Relaxed crystal structures

Cu3FeS4 (I-42m), relaxed in r2SCAN+rVV10:
{"group": "I-42m", "cell": {"a": 5.197, "c": 10.31}, "sites": [["Fe", "2a", 0, 0, 0], ["Cu", "2b", 0, 0, 0.5], ["Cu", "4d", 0, 0.5, 0.25], ["S", "8i", 0.2479, 0.2479, 0.1243]]}

Ba2FeS4 (Pnma), relaxed in r2SCAN+rVV10:
{"group": "Pnma", "cell": {"a": 9.237, "b": 6.443, "c": 11.944}, "sites": [["Ba", "4c", 0.6413, 0.25, 0.3941], ["Ba", "4c", 0.9696, 0.25, 0.6625], ["Fe", "4c", 0.2322, 0.25, 0.4314], ["S", "4c", 0.9964, 0.25, 0.3932], ["S", "4c", 0.2966, 0.25, 0.6071], ["S", "8d", 0.3392, 0.9827, 0.36]]}

KBaFeS4 (Pnma), relaxed in r2SCAN+rVV10:
{"group": "Pnma", "cell": {"a": 9.299, "b": 6.411, "c": 11.841}, "sites": [["K", "4c", 0.6467, 0.25, 0.3891], ["Ba", "4c", 0.9636, 0.25, 0.6612], ["Fe", "4c", 0.2444, 0.25, 0.4285], ["S", "4c", 0.0162, 0.25, 0.3926], ["S", "4c", 0.2901, 0.25, 0.6034], ["S", "8d", 0.341, 0.9844, 0.3567]]}

Na4FeS4 (P-421c), relaxed in r2SCAN+rVV10:
{"group": "P-42_1c", "cell": {"a": 7.734, "c": 6.496}, "sites": [["Fe", "2a", 0, 0, 0], ["S", "8e", 0.0902, 0.2341, 0.1641], ["Na", "8e", 0.4159, 0.2005, 0.9616]]}

Ba8CoFe3S16 (Pm), relaxed in r2SCAN+rVV10:
{"group": "Pm", "cell": {"a": 9.226, "b": 6.417, "c": 11.968, "beta": 90.49}, "sites": [["Ba", "1a", 0.0138, 0, 0.3361], ["Ba", "1a", 0.345, 0, 0.5992], ["Ba", "1a", 0.5231, 0, 0.1591], ["Ba", "1a", 0.8408, 0, 0.8898], ["Ba", "1b", 0.9593, 0.5, 0.6612], ["Ba", "1b", 0.6278, 0.5, 0.3916], ["Ba", "1b", 0.4501, 0.5, 0.8377], ["Ba", "1b", 0.1348, 0.5, 0.1128], ["Fe", "1a", 0.2509, 0, 0.9313], ["Co", "1a", 0.7498, 0, 0.5677], ["Fe", "1b", 0.7232, 0.5, 0.064], ["Fe", "1b", 0.2204, 0.5, 0.4297], ["S", "1a", -0.014, 0, 0.6036], ["S", "1a", 0.1951, 0, 0.1069], ["S", "1a", 0.4845, 0, 0.8876], ["S", "1a", 0.6878, 0, 0.3923], ["S", "1b", 0.9828, 0.5, 0.3934], ["S", "1b", 0.7774, 0.5, 0.8861], ["S", "1b", 0.4873, 0.5, 0.1049], ["S", "1b", 0.2867, 0.5, 0.6069], ["S", "2c", 0.1407, 0.2707, 0.8661], ["S", "2c", 0.832, 0.2322, 0.1357], ["S", "2c", 0.3262, 0.234, 0.3539], ["S", "2c", 0.6478, 0.2629, 0.6423]]}

Ba2FeS4 (Pnma), relaxed in HSE06+D3:
{"group": "Pnma", "cell": {"a": 9.233, "b": 6.2, "c": 12.005}, "sites": [["Ba", "4c", 0.6436, 0.25, 0.3903], ["Ba", "4c", 0.9685, 0.25, 0.6628], ["Fe", "4c", 0.2314, 0.25, 0.4355], ["S", "4c", 0.9968, 0.25, 0.3907], ["S", "4c", 0.2925, 0.25, 0.612], ["S", "8d", 0.3447, 0.9652, 0.3676]]}

Ba8MnFe3S16 (Pm), relaxed in r2SCAN+rVV10:
{"group": "Pm", "cell": {"a": 9.11, "b": 6.483, "c": 12.139, "beta": 89.45}, "sites": [["Ba", "1a", 0.0138, 0, 0.3361], ["Ba", "1a", 0.3183, 0, 0.6214], ["Ba", "1a", 0.4793, 0, 0.1649], ["Ba", "1a", 0.8393, 0, 0.9258], ["Ba", "1b", 0.9354, 0.5, 0.6695], ["Ba", "1b", 0.6235, 0.5, 0.3841], ["Ba", "1b", 0.4476, 0.5, 0.8416], ["Ba", "1b", 0.0882, 0.5, 0.0833], ["Fe", "1a", 0.2397, 0, 0.9281], ["Mn", "1a", 0.7291, 0, 0.5691], ["Fe", "1b", 0.6882, 0.5, 0.0783], ["Fe", "1b", 0.2119, 0.5, 0.4391], ["S", "1a", 0.9567, 0, 0.6073], ["S", "1a", 0.1504, 0, 0.1005], ["S", "1a", 0.4826, 0, 0.8991], ["S", "1a", 0.6849, 0, 0.4002], ["S", "1b", 0.9746, 0.5, 0.4017], ["S", "1b", 0.7781, 0.5, 0.9062], ["S", "1b", 0.445, 0.5, 0.1042], ["S", "1b", 0.2691, 0.5, 0.6127], ["S", "2c", 0.1354, 0.2614, 0.8471], ["S", "2c", 0.7899, 0.2383, 0.1618], ["S", "2c", 0.3221, 0.2257, 0.3765], ["S", "2c", 0.6246, 0.2602, 0.6342]]}

Ba7LaCoFe3S16 (Pm), relaxed in r2SCAN+rVV10:
{"group": "Pm", "cell": {"a": 9.013, "b": 6.393, "c": 12.191, "beta": 90.66}, "sites": [["Ba", "1a", 0.0138, 0, 0.3361], ["Ba", "1a", 0.3912, 0, 0.5892], ["Ba", "1a", 0.4756, 0, 0.1521], ["Ba", "1a", 0.8273, 0, 0.9061], ["La", "1b", 0.9928, 0.5, 0.6547], ["Ba", "1b", 0.6348, 0.5, 0.3997], ["Ba", "1b", 0.4522, 0.5, 0.834], ["Ba", "1b", 0.083, 0.5, 0.08], ["Fe", "1a", 0.2287, 0, 0.9167], ["Co", "1a", 0.7988, 0, 0.585], ["Fe", "1b", 0.6822, 0.5, 0.0854], ["Fe", "1b", 0.2292, 0.5, 0.4281], ["S", "1a", 1.0377, 0, 0.5963], ["S", "1a", 0.1396, 0, 0.088], ["S", "1a", 0.473, 0, 0.8852], ["S", "1a", 0.6856, 0, 0.4314], ["S", "1b", 0.9817, 0.5, 0.4148], ["S", "1b", 0.7786, 0.5, 0.9205], ["S", "1b", 0.4381, 0.5, 0.0905], ["S", "1b", 0.3112, 0.5, 0.6021], ["S", "2c", 0.1237, 0.2728, 0.8413], ["S", "2c", 0.7834, 0.2372, 0.1696], ["S", "2c", 0.3308, 0.2322, 0.3513], ["S", "2c", 0.7074, 0.2652, 0.6643]]}

Ba8Fe3GaS16 (Pm), relaxed in r2SCAN+rVV10:
{"group": "Pm", "cell": {"a": 9.168, "b": 6.486, "c": 12.066, "beta": 88.47}, "sites": [["Ba", "1a", 0.0138, 0, 0.3361], ["Ba", "1a", 0.3234, 0, 0.6161], ["Ba", "1a", 0.4888, 0, 0.1658], ["Ba", "1a", 0.8559, 0, 0.9201], ["Ba", "1b", 0.934, 0.5, 0.6633], ["Ba", "1b", 0.6274, 0.5, 0.381], ["Ba", "1b", 0.4646, 0.5, 0.8362], ["Ba", "1b", 0.0956, 0.5, 0.0788], ["Fe", "1a", 0.2571, 0, 0.9242], ["Fe", "1a", 0.7376, 0, 0.567], ["Ga", "1b", 0.6931, 0.5, 0.0727], ["Fe", "1b", 0.2111, 0.5, 0.4354], ["S", "1a", 0.9698, 0, 0.6081], ["S", "1a", 0.1627, 0, 0.096], ["S", "1a", 0.4994, 0, 0.9004], ["S", "1a", 0.6825, 0, 0.3973], ["S", "1b", 0.9781, 0.5, 0.3971], ["S", "1b", 0.7925, 0.5, 0.9], ["S", "1b", 0.4513, 0.5, 0.1034], ["S", "1b", 0.265, 0.5, 0.6072], ["S", "2c", 0.1568, 0.2601, 0.8409], ["S", "2c", 0.8007, 0.2342, 0.1594], ["S", "2c", 0.322, 0.2304, 0.3739], ["S", "2c", 0.6263, 0.2708, 0.6251]]}

KBa7Fe4S16 (Pm), relaxed in r2SCAN+rVV10:
{"group": "Pm", "cell": {"a": 9.243, "b": 6.451, "c": 11.94, "beta": 91.58}, "sites": [["Ba", "1a", 0.0138, 0, 0.3361], ["Ba", "1a", 0.3908, 0, 0.5778], ["Ba", "1a", 0.5479, 0, 0.1662], ["Ba", "1a", 0.8519, 0, 0.8843], ["Ba", "1b", 0.9923, 0.5, 0.6604], ["K", "1b", 0.6355, 0.5, 0.4087], ["Ba", "1b", 0.4592, 0.5, 0.8377], ["Ba", "1b", 0.154, 0.5, 0.1177], ["Fe", "1a", 0.2676, 0, 0.9346], ["Fe", "1a", 0.7853, 0, 0.5801], ["Fe", "1b", 0.7372, 0.5, 0.0644], ["Fe", "1b", 0.231, 0.5, 0.4225], ["S", "1a", 1.0245, 0, 0.6018], ["S", "1a", 0.2179, 0, 0.1098], ["S", "1a", 0.4985, 0, 0.8924], ["S", "1a", 0.689, 0, 0.4132], ["S", "1b", 0.9949, 0.5, 0.3936], ["S", "1b", 0.7882, 0.5, 0.8887], ["S", "1b", 0.5052, 0.5, 0.1031], ["S", "1b", 0.3207, 0.5, 0.5939], ["S", "2c", 0.1543, 0.2689, 0.8723], ["S", "2c", 0.851, 0.2319, 0.1277], ["S", "2c", 0.3227, 0.2343, 0.3416], ["S", "2c", 0.6894, 0.2596, 0.6629]]}

KBa7Fe3GeS16 (Pm), relaxed in r2SCAN+rVV10:
{"group": "Pm", "cell": {"a": 9.183, "b": 6.584, "c": 11.962, "beta": 91.85}, "sites": [["Ba", "1a", 0.0138, 0, 0.3361], ["Ba", "1a", 0.3909, 0, 0.5774], ["Ba", "1a", 0.54, 0, 0.1693], ["Ba", "1a", 0.8491, 0, 0.8897], ["Ba", "1b", 0.9893, 0.5, 0.6639], ["K", "1b", 0.6323, 0.5, 0.4113], ["Ba", "1b", 0.4573, 0.5, 0.839], ["Ba", "1b", 0.1495, 0.5, 0.119], ["Fe", "1a", 0.2624, 0, 0.9332], ["Fe", "1a", 0.7869, 0, 0.5837], ["Fe", "1b", 0.7331, 0.5, 0.0673], ["Ge", "1b", 0.2345, 0.5, 0.4231], ["S", "1a", 0.0273, 0, 0.6023], ["S", "1a", 0.207, 0, 0.1037], ["S", "1a", 0.4938, 0, 0.8927], ["S", "1a", 0.6905, 0, 0.4164], ["S", "1b", 0.9957, 0.5, 0.396], ["S", "1b", 0.7872, 0.5, 0.8923], ["S", "1b", 0.4992, 0.5, 0.1018], ["S", "1b", 0.3163, 0.5, 0.5995], ["S", "2c", 0.1517, 0.2689, 0.8754], ["S", "2c", 0.8442, 0.2335, 0.1313], ["S", "2c", 0.3212, 0.2311, 0.3444], ["S", "2c", 0.6905, 0.2556, 0.6661]]}

KBa15Fe8S32 (Cm), relaxed in r2SCAN+rVV10:
{"group": "Cm", "cell": {"a": 18.414, "b": 12.912, "c": 11.992, "beta": 91.59}, "sites": [["K", "2a", 0.3158, 0, 0.4112], ["Ba", "2a", 0.8141, 0, 0.4188], ["Ba", "4b", 0.0067, 0.2511, 0.3366], ["Ba", "4b", 0.1923, 0.2471, 0.5781], ["Ba", "4b", 0.2722, 0.2469, 0.1652], ["Ba", "4b", 0.4249, 0.2496, 0.8835], ["Ba", "2a", 0.495, 0, 0.6599], ["Ba", "2a", 0.9953, 0, 0.6643], ["Ba", "2a", 0.2294, 0, 0.8361], ["Ba", "2a", 0.7296, 0, 0.8381], ["Ba", "2a", 0.076, 0, 0.1169], ["Ba", "2a", 0.5769, 0, 0.1194], ["Fe", "4b", 0.1327, 0.2507, 0.9351], ["Fe", "4b", 0.3911, 0.2496, 0.5779], ["Fe", "2a", 0.3683, 0, 0.0639], ["Fe", "2a", 0.8685, 0, 0.0664], ["Fe", "2a", 0.1122, 0, 0.4232], ["Fe", "2a", 0.6145, 0, 0.4235], ["S", "4b", 0.0114, 0.2503, 0.602], ["S", "4b", 0.1068, 0.2494, 0.1085], ["S", "4b", 0.2485, 0.2507, 0.8935], ["S", "4b", 0.3437, 0.2534, 0.4074], ["S", "2a", 0.4957, 0, 0.3941], ["S", "2a", 0.9917, 0, 0.3986], ["S", "2a", 0.3945, 0, 0.8905], ["S", "2a", 0.895, 0, 0.8931], ["S", "2a", 0.2519, 0, 0.1013], ["S", "2a", 0.7529, 0, 0.1079], ["S", "2a", 0.1573, 0, 0.5958], ["S", "2a", 0.6604, 0, 0.5963], ["S", "4b", 0.0765, 0.1162, 0.8732], ["S", "4b", 0.5763, 0.1146, 0.8741], ["S", "4b", 0.4253, 0.1339, 0.1259], ["S", "4b", 0.9245, 0.1347, 0.1285], ["S", "4b", 0.1596, 0.1311, 0.3398], ["S", "4b", 0.6637, 0.1317, 0.3417], ["S", "4b", 0.3421, 0.1208, 0.6628], ["S", "4b", 0.8416, 0.1189, 0.6597]]}

Ba2FeS4 (P21/m), relaxed in r2SCAN+rVV10:
{"group": "P2_1/m", "cell": {"a": 9.179, "b": 6.463, "c": 12.014, "beta": 91.32}, "sites": [["Ba", "2e", 0.0138, 0.25, 0.3361], ["Ba", "2e", 0.3756, 0.25, 0.5834], ["Ba", "2e", 0.54, 0.25, 0.1628], ["Ba", "2e", 0.8497, 0.25, 0.8836], ["Fe", "2e", 0.264, 0.25, 0.9343], ["Fe", "2e", 0.7772, 0.25, 0.5752], ["S", "2e", 0.0185, 0.25, 0.6024], ["S", "2e", 0.2092, 0.25, 0.1071], ["S", "2e", 0.4966, 0.25, 0.8929], ["S", "2e", 0.6858, 0.25, 0.4021], ["S", "4f", 0.1527, 0.5204, 0.8723], ["S", "4f", 0.3239, 0.0116, 0.3428]]}

Ba2FeS4 (P21/m), relaxed in r2SCAN+rVV10:
{"group": "P2_1/m", "cell": {"a": 6.612, "b": 6.359, "c": 9.127, "beta": 110.13}, "sites": [["Ba", "2e", 0.2111, 0.25, 0.5399], ["Ba", "2e", 0.3162, 0.25, 0.0887], ["Fe", "2e", 0.1999, 0.75, 0.2829], ["S", "2e", 0.3478, 0.75, 0.5413], ["S", "2e", 0.414, 0.75, 0.1431], ["S", "4f", -0.0238, 0.4876, 0.2173]]}

Ba2FeS4 (P-1), relaxed in r2SCAN+rVV10:
{"group": "P-1", "cell": {"a": 6.226, "b": 9.72, "c": 12.708, "alpha": 104, "beta": 90.3, "gamma": 92.16}, "sites": [["Ba", "2i", 0.2308, 0.0699, 0.3821], ["Ba", "2i", 0.2488, 0.4161, 0.1007], ["Ba", "2i", 0.2569, 0.905, 0.8518], ["Ba", "2i", 0.2599, 0.6257, 0.4742], ["Fe", "2i", 0.177, 0.8012, 0.1174], ["Fe", "2i", 0.3226, 0.2011, 0.694], ["S", "2i", 0.0755, 0.3444, 0.3122], ["S", "2i", 0.1757, 0.2329, 0.8583], ["S", "2i", 0.2308, 0.3319, 0.5835], ["S", "2i", 0.2418, 0.0272, 0.1118], ["S", "2i", 0.2576, 0.6477, 0.9627], ["S", "2i", 0.2732, 0.9653, 0.607], ["S", "2i", 0.324, 0.7442, 0.2644], ["S", "2i", 0.4133, 0.3447, 0.3137]]}
